Relaxed structures: amorphous SiO2/HfO2 with an oxide layer of 75% Po and 25% Sr

Each slab has the added oxide between SiO2 below and HfO2 above. Learned potentials melted, quenched and relaxed it. DFT then relaxed only its middle, for up to 12 steps.

A slab (Hf24O110Po6Si24Sr2), relaxed in r2SCAN:
166
Lattice="10.5 0 0 0 10.5 0 0 0 30" pbc="T T F"
O 0.493 5.216 5.419
O 2.573 7.153 5.607
O 10.473 7.84 5.862
O 10.097 2.412 6.023
Si 1.056 6.641 6.045
O 5.292 7.533 6.127
O 3.752 9.564 6.159
O 7.954 8.522 6.272
Si 0.107 3.94 6.411
O 7.368 5.939 6.487
Si 3.743 7.962 6.459
O 5.491 1.182 6.625
Si 6.806 7.455 6.742
O 10.063 10.273 6.749
Si 9.496 8.738 6.814
O 2.925 1.389 6.898
Si 4.159 0.345 7.051
Si 9.605 1.288 7.131
O 1.523 3.655 7.115
O 8.011 1.134 7.159
O 6.892 3.44 7.279
O 9.396 4.462 7.349
Si 7.82 4.749 7.512
Si 6.64 1.864 7.557
O 1.114 6.364 7.637
Si 2.595 2.684 7.789
O 3.295 7.754 8.024
O 3.906 3.559 8.108
O 6.683 7.696 8.354
O 9.544 8.254 8.376
O 10.08 1.79 8.625
O 5.128 5.672 8.576
O 4.412 10.347 8.588
Si 2.109 6.927 8.769
O 7.615 5.301 9.031
O 6.284 1.548 9.122
O 2.072 2.208 9.225
Si 4.027 4.717 9.229
Si 6.416 6.373 9.239
O 2.71 5.601 9.479
Si 0.728 1.543 9.76
Si 9.005 8.876 9.828
O 8.61 10.422 9.751
O 1.473 7.805 9.897
O 1.106 10.489 9.964
Si 4.346 10.197 10.159
O 4.266 3.932 10.626
O 5.863 6.763 10.711
O 7.905 8.077 10.708
O 5.751 9.537 10.677
O 4.111 1.159 10.772
Si 1.544 9.158 10.776
O 3.225 9.267 10.846
Po 7.276 1.159 10.933
O 10.175 8.747 10.993
O 0.48 2.275 11.163
Si 6.419 8.147 11.389
Si 4.341 2.582 11.49
O 8.493 2.741 11.471
O 5.861 2.489 12.016
Si 9.929 2.761 12.287
O 1.402 9.085 12.458
Si 10.339 8.573 12.644
O 3.341 2.569 12.758
O 6.132 8.256 12.915
O 10.182 4.164 13.007
O 10.263 7.085 13.157
O 9.264 9.562 13.309
O 9.951 1.602 13.448
Sr 3.855 8.861 13.422
O 7.434 0.983 13.602
Si 8.917 0.486 14.018
Po 6.696 3.058 14.22
Si 3.279 2.042 14.286
Hf 10.044 5.601 14.442
O 2.985 0.439 14.524
O 3.341 6.947 14.633
O 4.742 2.35 14.989
O 2.069 2.784 15.015
O 8.283 4.659 14.974
O 5.669 4.63 15.397
O 0.774 9.069 15.537
O 9.155 0.268 15.603
O 9.111 7 15.685
O 0.967 5.366 15.808
O 7.015 2.405 16.076
Po 1.663 0.218 16.295
Po 7.07 5.855 16.252
Po 3.08 6.834 16.523
Hf 1.627 3.715 16.711
Hf 9.63 8.645 16.689
O 5.296 7.464 16.777
O 10.402 2.596 16.881
O 3.481 4.825 16.91
O 7.541 9.153 16.977
Hf 5.15 3.156 17.113
O 3.046 9.474 17.093
Po 8.747 1.49 17.41
O 3.258 2.263 17.399
Si 6.295 8.43 17.713
O 6.587 4.583 17.835
O 10.155 10.386 17.873
O 0.283 7.68 18.008
O 6.311 1.92 18.386
O 7.111 7.303 18.598
O 5.37 9.43 18.602
O 1.481 3.833 18.767
O 1.798 0.555 18.854
Hf 3.222 9.583 19.12
O 4.558 3.633 19.312
O 2.911 7.588 19.26
Hf 2.927 2.311 19.409
O 8.853 3.49 19.452
O 8.531 0.668 19.618
Hf 6.889 3.77 19.733
O 4.19 0.748 19.917
Hf 0.79 7.396 19.913
Hf 10.453 0.106 20.035
Hf 6.33 0.436 19.953
O 9.642 6.044 20.057
Hf 0.108 4.122 20.229
O 9.626 8.723 20.195
Hf 8.063 7.38 20.336
Sr 4.141 5.885 20.454
O 1.561 9.249 20.635
O 1.193 2.219 20.708
O 1.563 5.615 20.748
O 6.833 5.602 20.698
O 6.921 9.089 20.752
O 6.658 2.172 20.854
O 0.124 0.381 22.378
O 5.373 0.384 22.382
O 0.125 3.883 22.374
O 5.374 3.888 22.384
O 0.123 7.382 22.375
O 5.373 7.384 22.385
O 2.654 0.381 22.581
O 7.903 0.38 22.568
O 2.655 3.879 22.578
O 7.904 3.881 22.569
O 2.654 7.383 22.58
O 7.9 7.378 22.576
Hf 1.541 2.13 22.863
Hf 6.789 2.13 22.859
Hf 1.541 5.631 22.86
Hf 6.786 5.628 22.867
Hf 1.54 9.13 22.863
Hf 6.788 9.131 22.862
Hf 4.128 0.381 23.97
Hf 9.374 0.378 23.96
Hf 4.126 3.88 23.971
Hf 9.377 3.878 23.959
Hf 4.126 7.381 23.971
Hf 9.377 7.377 23.961
O 0.172 2.133 24.334
O 5.424 2.134 24.336
O 0.172 5.628 24.331
O 5.423 5.631 24.346
O 0.173 9.127 24.334
O 5.425 9.133 24.34
O 2.981 2.131 24.395
O 8.23 2.128 24.383
O 2.98 5.631 24.39
O 8.231 5.626 24.389
O 2.982 9.131 24.394
O 8.232 9.132 24.384

A slab (Hf24O110Po6Si24Sr2), relaxed in r2SCAN:
166
Lattice="10.5 0 0 0 10.5 0 0 0 30" pbc="T T F"
O 1.396 0.926 5.463
O 4.021 1.155 5.505
O 2.792 8.955 5.51
O 6.609 2.054 5.658
O 0.823 3.657 5.768
Si 2.76 0.124 5.923
O 9.337 1.757 5.91
O 4.731 3.863 6.033
O 4.261 6.503 5.96
Si 0.438 2.083 6.153
Si 5.057 2.26 6.191
Si 2.963 7.455 6.34
O 1.676 6.366 6.357
O 9.622 5.495 6.569
Si 7.914 2.068 6.663
Si 0.707 5.04 6.707
Si 5.08 5.308 6.758
O 6.716 5.609 6.771
Si 8.201 5.135 7.34
O 8.079 3.522 7.367
O 2.84 0.066 7.542
O 0.707 1.94 7.735
O 5.08 1.998 7.804
O 3.342 8.028 7.818
O 7.493 1.018 7.854
O 5.368 9.921 8.117
O 1.086 4.467 8.219
O 4.499 5.243 8.287
Si 3.788 9.513 8.311
Si 6.01 0.874 8.533
O 8.447 5.785 8.797
O 8.113 8.437 8.807
Si 0.792 3.009 8.938
Si 7.671 7.02 9.536
O 9.887 3.142 9.766
Si 5.197 5.25 9.77
O 6.117 6.613 9.778
O 0.112 8.476 9.889
O 3.526 9.417 9.881
O 5.941 0.862 10.138
O 1.917 3.052 10.106
O 6.167 4 10.248
Si 9.019 8.881 10.152
O 2.22 6.914 10.562
O 1.938 0.734 10.834
O 4.088 5.228 10.922
O 8.933 10.253 10.871
O 8.28 7.546 10.969
Si 1.06 7.913 11.05
Si 2.916 10.046 11.197
Si 9.659 3.305 11.364
Si 1.762 2.191 11.466
Si 5.668 0.616 11.713
O 8.138 2.917 11.705
Si 6.59 3.478 11.747
Si 3.113 6.201 11.749
O 1.9 9.034 11.945
O 0.215 2.235 12.047
O 4.188 0.008 12.079
O 9.994 4.711 12.066
O 0.152 7.181 12.143
O 5.833 2.112 12.298
O 6.631 10.046 12.472
O 2.863 2.515 12.567
O 2.005 5.384 12.652
O 3.918 7.237 12.68
O 6.35 4.528 12.939
Si 0.427 5.765 12.867
Po 6.074 8.064 13.024
Sr 9.218 0.195 13.159
O 7.768 7.905 14.088
Si 2.886 2.327 14.205
O 0.048 8.992 14.302
O 0.09 6.065 14.422
Sr 2.467 8.762 14.539
O 2.508 0.794 14.641
O 1.508 3.047 14.736
O 5.051 8.672 14.659
Po 6.381 3.356 14.845
O 4.241 2.861 14.855
Hf 9.404 7.727 15.124
O 8.289 4.29 15.167
O 9.762 1.251 15.447
O 6.944 0.055 15.669
O 2.921 5.497 15.793
O 5.861 4.939 15.999
Po 1.176 4.589 16.217
Hf 1.133 1.109 16.279
O 9.075 9.146 16.573
Po 5.533 9.243 16.686
O 1.825 9.825 16.72
Po 8.421 0.765 16.935
Hf 4.451 6.093 16.919
O 7.06 2.725 16.959
Hf 8.139 4.775 17.049
O 9.199 6.581 16.984
O 6.188 7.38 16.991
O 3.581 7.919 16.992
O 1.856 2.791 17.242
O 0.065 0.826 18.063
O 9.362 3.654 18.182
O 1.363 5.233 18.178
Hf 9.115 8.187 18.405
Hf 2.421 8.945 18.462
O 6.862 4.962 18.607
O 4.024 5.063 18.596
O 7.53 9.595 18.604
O 4.091 10.077 18.603
Po 5.463 3.274 18.893
O 0.366 8.915 18.99
Hf 1.972 3.661 19.205
O 3.559 2.368 19.528
Si 9.408 3.087 19.709
O 8.583 6.993 19.82
O 2.825 7.507 19.765
O 5.966 1.526 19.901
O 8.709 1.612 19.892
Hf 0.158 0.312 20.023
O 0.463 2.588 20.011
Hf 4.091 0.533 20.328
Hf 7.334 0.089 20.381
Hf 7.24 5.792 20.441
O 2.126 10.325 20.352
Hf 3.862 6.073 20.478
O 5.642 6.901 20.478
O 5.578 4.238 20.749
O 8.834 4.176 20.75
O 9.138 9.713 20.829
O 2.387 4.586 20.868
O 5.588 9.743 20.92
O 0.368 0.369 22.503
O 3.878 0.369 22.505
O 7.368 0.37 22.506
O 0.373 5.62 22.503
O 3.876 5.618 22.504
O 7.37 5.62 22.504
O 0.373 3.089 22.692
O 3.875 3.088 22.694
O 7.377 3.09 22.696
O 0.368 8.341 22.706
O 3.872 8.34 22.703
O 7.367 8.339 22.705
Hf 2.124 4.203 22.981
Hf 5.625 4.206 22.981
Hf 9.124 4.204 22.982
Hf 2.12 9.451 22.987
Hf 5.62 9.456 22.992
Hf 9.117 9.453 22.989
Hf 0.371 1.617 24.086
Hf 3.873 1.617 24.088
Hf 7.372 1.618 24.09
Hf 0.369 6.863 24.092
Hf 3.871 6.864 24.092
Hf 7.367 6.864 24.093
O 2.121 0.317 24.459
O 5.621 0.321 24.469
O 9.118 0.318 24.462
O 2.121 2.759 24.506
O 5.623 2.764 24.507
O 9.125 2.762 24.512
O 2.12 5.564 24.459
O 5.622 5.566 24.463
O 9.121 5.566 24.461
O 2.12 8.007 24.515
O 5.618 8.011 24.521
O 9.116 8.008 24.517

A slab (Hf24O110Po6Si24Sr2), relaxed in r2SCAN:
166
Lattice="10.5 0 0 0 10.5 0 0 0 29" pbc="T T F"
O 1.267 0.123 5.158
O 2.345 2.781 5.33
O 0.49 7.967 5.263
O 6.557 0.323 5.353
O 9.202 10.196 5.399
O 3.813 0.568 5.47
O 9.549 5.747 5.651
Si 0.176 9.542 5.73
Si 2.338 1.19 5.788
O 1.743 5.409 5.815
O 5.148 8.707 5.759
O 7.135 4.186 5.976
O 4.388 4.452 6.043
Si 0.481 6.482 6.048
Si 5.132 10.328 6.015
O 7.004 6.656 6.072
Si 2.765 4.144 6.185
Si 7.849 10.387 6.283
Si 8.097 5.47 6.352
Si 6.256 7.944 6.69
Si 5.749 4.013 6.867
O 7.51 8.94 6.954
O 0.181 9.492 7.344
O 1.971 1.234 7.371
O 5.652 2.505 7.421
O 7.8 0.941 7.545
O 5.297 0.058 7.641
O 0.517 6.892 7.622
O 2.685 3.723 7.755
O 8.501 5.274 7.927
O 5.387 7.601 8.021
Si 6.307 1.23 8.192
O 5.978 4.854 8.257
Si 0.326 8.301 8.413
Si 2.272 2.344 8.501
O 9.807 3.475 9.029
Si 5.862 6.362 9.031
Si 8.749 4.631 9.347
O 9.464 8.323 9.283
O 3.568 1.926 9.449
O 1.573 8.418 9.427
O 1.115 1.975 9.573
O 7.231 6.963 9.68
O 6.546 1.254 9.775
O 9.513 5.836 10.137
Si 8.718 7.236 10.206
Si 0.22 3.085 10.292
O 7.606 4.083 10.31
O 4.926 6.349 10.359
O 1.322 4.253 10.585
O 2.249 0.007 10.835
Si 3.348 1.167 10.874
Si 1.969 8.952 10.893
Si 6.167 1.093 11.345
O 4.707 0.407 11.357
O 3.303 8.188 11.398
O 9.865 2.875 11.618
Si 4.112 6.834 11.66
O 3.072 5.602 11.831
O 8.863 7.7 11.765
Si 1.56 5.018 11.954
O 0.794 8.751 11.988
O 2.936 2.157 12.077
O 6.095 2.559 12.066
O 7.221 0.218 12.205
Hf 7.97 3.437 12.2
O 0.543 6.19 12.208
Si 10.303 7.597 12.515
O 4.827 6.951 13.127
O 7.809 5.01 13.246
Po 3.836 3.636 13.254
O 1.737 4.11 13.313
O 8.392 2.069 13.688
Si 7.756 0.562 13.756
O 10.143 7.469 14.096
O 8.887 9.979 14.145
Po 3.58 0.222 14.518
O 1.641 0.355 14.733
O 3.803 2.31 14.741
Po 7.966 6.598 14.69
O 6.48 0.638 14.761
O 3.695 5.204 14.819
Si 4.588 6.571 14.757
Sr 0.1 2.359 14.95
O 6.029 6.277 15.407
Sr 1.155 6.014 15.481
O 3.73 7.684 15.6
Po 10.232 9.313 15.712
O 8.995 5.239 15.766
Po 6.297 2.388 16.201
O 1.496 3.906 16.321
O 8.653 8.023 16.269
O 4.158 0.175 16.358
O 9.871 0.587 16.539
O 8.389 2.652 16.529
O 6.67 1.158 17.739
O 4.549 2.455 17.67
Po 2.964 4.054 17.689
Hf 8.572 4.455 17.716
O 2.095 6.397 17.703
Hf 3.542 7.896 17.72
O 0.069 8.643 17.727
O 6.584 3.864 17.765
O 2.341 9.608 17.927
O 7.507 6.208 17.98
Hf 8.749 1.12 18.117
O 2.143 2.167 18.076
O 9.984 5.816 18.345
O 8.085 9.636 18.337
Hf 3.675 0.63 18.351
O 4.732 6.535 18.374
Hf 8.8 7.717 18.419
O 4.858 9.283 18.489
O 9.711 2.959 18.677
O 10.291 0.581 19.398
Hf 6.023 2.713 19.51
Hf 6.18 5.838 19.494
Hf 1.031 6.284 19.483
Hf 0.99 9.437 19.455
Hf 6.458 9.832 19.524
Hf 0.864 2.295 19.599
O 1.806 4.306 19.669
O 5.016 0.935 19.839
O 4.879 4.26 19.875
O 2.383 7.835 19.9
O 2.278 0.689 20.024
O 7.62 1.057 20.002
O 7.594 4.288 19.955
O 7.242 7.827 19.953
O 10.208 7.834 19.983
O 1.149 2.58 21.626
O 6.395 2.586 21.631
O 1.14 6.084 21.63
O 6.392 6.08 21.616
O 1.142 9.575 21.632
O 6.395 9.576 21.625
O 3.673 2.579 21.825
O 8.921 2.583 21.819
O 3.666 6.08 21.818
O 8.919 6.083 21.829
O 3.67 9.578 21.819
O 8.921 9.584 21.832
Hf 2.558 0.829 22.111
Hf 7.809 0.833 22.115
Hf 2.556 4.329 22.109
Hf 7.805 4.333 22.11
Hf 2.552 7.83 22.113
Hf 7.808 7.832 22.11
Hf 5.141 2.58 23.214
Hf 10.392 2.582 23.208
Hf 5.143 6.079 23.201
Hf 10.39 6.081 23.217
Hf 5.141 9.577 23.207
Hf 10.393 9.581 23.219
O 1.186 0.831 23.581
O 3.995 0.828 23.638
O 6.434 0.829 23.582
O 9.246 0.838 23.643
O 1.185 4.333 23.581
O 3.994 4.331 23.635
O 6.435 4.336 23.582
O 9.244 4.33 23.639
O 1.185 7.832 23.591
O 3.994 7.829 23.634
O 6.434 7.826 23.578
O 9.243 7.832 23.644

A slab (Hf24O110Po6Si24Sr2), relaxed in r2SCAN:
166
Lattice="10.5 0 0 0 10.5 0 0 0 30" pbc="T T F"
O 7.506 3.908 5.391
O 5.923 6.235 5.581
O 10.264 2.8 5.669
Si 8.931 3.667 6.177
O 4.933 3.802 6.224
Si 6.281 4.722 6.152
O 3.517 6.931 6.21
O 5.306 8.948 6.223
O 1.143 0.468 6.299
O 2.437 2.69 6.305
Si 5.055 7.336 6.447
O 4.754 1.205 6.516
O 9.44 5.187 6.487
Si 0.943 2.064 6.584
O 1.452 8.335 6.705
Si 3.985 2.627 6.853
O 1.377 5.684 7.03
Si 2.263 7.018 7.213
Si 4.836 10.209 7.181
Si 1.723 9.815 7.284
O 8.547 2.899 7.56
O 6.855 5.044 7.642
O 3.308 9.922 7.609
Si 10.419 5.594 7.708
O 5.298 7.05 8.034
O 0.447 2.175 8.154
O 3.798 2.827 8.458
O 10.167 6.987 8.485
O 5.816 10.239 8.487
Si 6.586 6.3 8.626
Si 9.658 3 8.739
O 7.691 7.498 8.691
O 1.031 9.946 8.705
O 2.628 7.058 8.793
O 10.247 4.505 8.891
Si 9.101 7.591 9.514
Si 5.761 0.413 9.943
O 6.83 1.595 10.028
Si 3.695 2.493 10.04
O 6.214 5.63 10.038
O 9.562 9.05 10.012
O 9.134 2.554 10.193
Si 0.555 9.703 10.188
O 4.286 0.988 10.272
Si 2.81 7.484 10.349
O 2.218 2.493 10.691
O 4.633 3.574 10.746
O 4.346 8.054 10.675
O 1.723 8.7 10.759
O 9.152 6.662 10.854
O 0.419 0.552 11.027
Si 7.802 2.303 11.11
O 6.186 9.859 11.079
Si 5.79 4.595 11.229
O 2.491 6.383 11.44
O 7.138 3.711 11.533
Si 5.611 8.462 11.637
Si 1.208 1.778 11.79
O 6.901 7.501 11.797
Sr 0.571 5.276 12.275
Si 8.393 7.053 12.276
O 7.949 1.427 12.5
O 0.31 2.892 12.479
O 5.239 5.304 12.533
O 2.1 0.943 12.891
O 9.114 8.378 12.903
O 8.54 5.791 13.216
O 5.106 8.676 13.16
Po 2.888 8.286 13.309
O 0.959 7.516 13.812
Po 6.508 0.909 13.964
Si 10.176 8.507 14.137
O 0.194 10.05 14.182
Si 1.603 0.383 14.346
Po 5.75 6.375 14.37
O 3.694 6.907 14.538
Po 9.295 3.686 14.69
O 2.718 9.738 14.736
O 0.443 4.774 14.908
O 6.923 2.537 15.037
O 7.407 10.185 15.194
O 1.557 1.573 15.386
O 5.009 4.86 15.516
O 9.486 7.98 15.489
O 8.41 4.995 15.987
O 9.608 2.188 16.102
Sr 2.467 5.457 16.072
O 6.37 7.374 16.055
O 4.533 1.765 16.218
Hf 5.685 3.345 16.574
O 4.859 9.729 16.553
Hf 9.389 6.528 16.804
Hf 6.693 9.094 16.915
Si 4.126 0.511 17.177
Hf 1.141 1.96 17.291
O 0.826 6.73 17.355
O 2.256 3.595 17.488
O 2.542 0.388 17.618
Hf 8.626 1.883 17.875
O 7.245 3.362 17.874
O 8.22 7.822 17.888
O 7.415 0.252 18.116
O 10.312 0.559 18.182
O 10.216 3.327 18.192
O 4.744 3.775 18.286
O 4.66 0.728 18.705
O 3.139 6.056 18.83
O 5.867 8.666 18.88
O 9.504 5.821 18.958
O 6.308 6.124 19.267
Hf 1.18 6.951 19.253
Hf 2.966 3.92 19.368
O 2.683 8.467 19.369
O 2.187 2.083 19.653
O 10.194 8.258 19.697
Hf 6.231 4.004 19.759
Po 8.183 7.19 19.839
Po 4.535 7.365 19.828
Hf 2.873 0.166 19.852
Hf 6.271 0.221 19.989
O 9.121 1.944 19.954
Hf 9.857 3.894 20.009
O 6.404 2.111 20.084
Hf 9.848 10.478 20.058
O 1.18 4.853 20.303
O 8.062 4.54 20.637
O 8.024 9.739 20.633
O 4.49 4.409 20.683
O 1.142 10.154 20.721
O 4.536 9.878 20.752
O 2.835 0.723 22.331
O 6.336 0.728 22.331
O 9.837 0.722 22.332
O 2.834 5.971 22.315
O 6.332 5.975 22.314
O 9.838 5.971 22.318
O 2.835 3.442 22.515
O 6.337 3.446 22.517
O 9.839 3.442 22.513
O 2.835 8.696 22.522
O 6.337 8.7 22.525
O 9.835 8.696 22.522
Hf 1.088 4.558 22.797
Hf 4.585 4.557 22.796
Hf 8.089 4.558 22.794
Hf 1.086 9.81 22.813
Hf 4.586 9.81 22.813
Hf 8.087 9.812 22.815
Hf 2.836 1.973 23.913
Hf 6.337 1.976 23.912
Hf 9.838 1.976 23.912
Hf 2.834 7.217 23.904
Hf 6.335 7.218 23.904
Hf 9.835 7.219 23.905
O 1.089 0.676 24.289
O 4.587 0.676 24.288
O 8.087 0.678 24.29
O 1.086 3.12 24.331
O 4.585 3.119 24.329
O 8.089 3.121 24.327
O 1.089 5.922 24.273
O 4.584 5.921 24.272
O 8.084 5.923 24.268
O 1.084 8.364 24.335
O 4.584 8.362 24.333
O 8.086 8.364 24.337

A slab (Hf24O110Po6Si24Sr2), relaxed in r2SCAN:
166
Lattice="10.5 0 0 0 10.5 0 0 0 30" pbc="T T F"
O 0.204 5.249 5.467
O 2.096 7.242 5.6
O 9.776 2.42 5.722
O 10 7.893 5.823
O 7.37 8.236 5.805
O 7.091 1.838 5.868
O 4.869 7.239 5.936
O 8.949 10.359 5.931
Si 0.604 6.722 6.088
Si 10.411 3.842 6.304
Si 8.625 1.405 6.354
Si 3.409 7.758 6.445
Si 8.78 8.806 6.404
O 4.255 3.054 6.472
O 3.461 9.398 6.47
Si 6.324 7.329 6.658
Si 5.748 2.313 6.755
O 7.015 5.874 6.847
O 1.421 3.504 6.887
O 9.135 4.276 7.217
O 5.224 0.851 7.276
Si 2.862 2.906 7.394
Si 3.783 0.12 7.501
O 2.651 1.291 7.463
O 6.499 3.457 7.627
Si 7.624 4.631 7.671
O 0.657 6.54 7.705
O 3.221 7.095 7.923
O 8.755 1.414 7.997
O 6.136 8.044 8.122
O 8.639 8.682 8.053
Si 1.826 6.92 8.746
O 3.176 3.6 8.852
Si 7.291 8.768 9.012
O 3.758 9.966 8.962
O 7.843 4.937 9.235
O 1.476 8.404 9.247
O 7.026 10.352 9.259
Si 8.134 1.024 9.45
O 2.028 5.814 9.889
Si 2.646 9.338 9.992
O 7.554 2.413 10.055
Si 2.95 4.494 10.171
O 9.899 3.71 10.401
Si 8.265 3.855 10.393
O 7.468 8.165 10.469
O 9.181 0.491 10.589
O 3.522 8.178 10.782
O 4.344 4.946 10.868
O 1.712 10.041 11.093
O 2.049 3.607 11.156
Si 0.507 3.428 11.573
O 7.78 4.193 11.901
O 6.413 6.39 11.905
Si 7.596 7.518 11.926
Si 9.648 0.879 12.102
O 0.382 1.912 12.066
O 9.143 7.198 12.099
Si 5.035 5.614 12.188
Po 0.549 8.342 12.174
Si 3.715 8.274 12.387
O 0.211 4.509 12.738
O 4.875 9.35 12.763
O 4.035 6.729 12.862
O 10.074 9.968 12.91
O 8.561 1.51 13.128
O 7.246 8.525 13.178
O 5.228 4.44 13.309
O 2.41 8.722 13.267
Po 6.94 3.177 13.488
O 0.734 6.898 13.88
Si 5.993 9.189 13.934
Si 0.653 5.307 14.056
O 6.366 0.149 14.511
O 7.499 4.721 14.712
O 1.964 4.638 14.81
Sr 9.623 0.339 15.21
O 0.994 1.759 15.194
O 10.049 4.979 15.236
O 5.317 8.326 15.159
Po 3.237 8.522 15.627
O 6.101 2.608 15.67
Sr 4.622 4.764 15.869
O 0.639 8.998 15.905
Si 8.575 4.863 15.954
Po 1.241 3.288 16.316
Po 6.028 0.791 16.494
O 8.425 6.297 16.731
O 3.248 6.812 16.748
O 8.631 3.485 16.789
O 7.861 10.408 16.792
O 3.136 3.126 16.854
Po 0.259 7.386 16.9
O 3.504 10.053 16.87
O 9.521 8.324 18.273
O 1.553 8.014 18.469
O 9.542 1.4 18.597
O 4.394 1.462 18.642
O 6.991 1.488 18.575
O 4.382 4.894 18.556
O 1.832 1.459 18.691
O 1.833 4.903 18.687
O 7.069 4.9 18.676
O 9.61 4.979 18.72
O 7.053 8.398 18.784
Hf 8.293 10.204 18.849
Hf 8.46 3.205 18.861
Hf 3.192 6.583 18.94
Hf 8.249 6.593 18.937
O 4.113 8.429 18.861
Hf 3.236 10.31 18.941
Hf 3.181 3.179 18.987
Hf 0.449 1.382 20.142
Hf 5.775 1.473 20.229
Hf 0.494 4.916 20.208
Hf 5.754 4.891 20.198
Hf 0.482 8.365 20.228
Hf 5.659 8.408 20.228
O 9.852 10.044 20.237
O 9.897 3.144 20.365
O 4.622 6.598 20.43
O 9.802 6.757 20.375
O 4.648 10.241 20.445
O 4.615 3.186 20.468
O 1.895 10.063 20.541
O 7.183 3.143 20.613
O 1.898 3.176 20.642
O 1.905 6.68 20.64
O 7.177 10.275 20.597
O 7.121 6.608 20.658
O 0.765 1.408 22.31
O 6.014 1.407 22.311
O 0.764 4.906 22.307
O 6.014 4.907 22.313
O 0.763 8.413 22.309
O 6.014 8.406 22.309
O 3.293 1.411 22.504
O 8.543 1.405 22.51
O 3.293 4.91 22.506
O 8.541 4.904 22.506
O 3.292 8.412 22.501
O 8.542 8.408 22.508
Hf 2.179 3.16 22.792
Hf 7.427 3.154 22.796
Hf 2.178 6.662 22.79
Hf 7.428 6.656 22.794
Hf 2.175 10.162 22.79
Hf 7.427 10.157 22.795
Hf 4.762 1.408 23.896
Hf 10.015 1.406 23.898
Hf 4.764 4.909 23.897
Hf 10.015 4.905 23.893
Hf 4.762 8.41 23.893
Hf 10.014 8.409 23.895
O 0.81 3.16 24.266
O 3.617 3.161 24.321
O 6.059 3.157 24.269
O 8.868 3.157 24.323
O 0.811 6.661 24.263
O 3.618 6.662 24.317
O 6.06 6.661 24.269
O 8.87 6.656 24.318
O 0.806 10.162 24.265
O 3.611 10.161 24.32
O 6.053 10.157 24.263
O 8.863 10.157 24.328
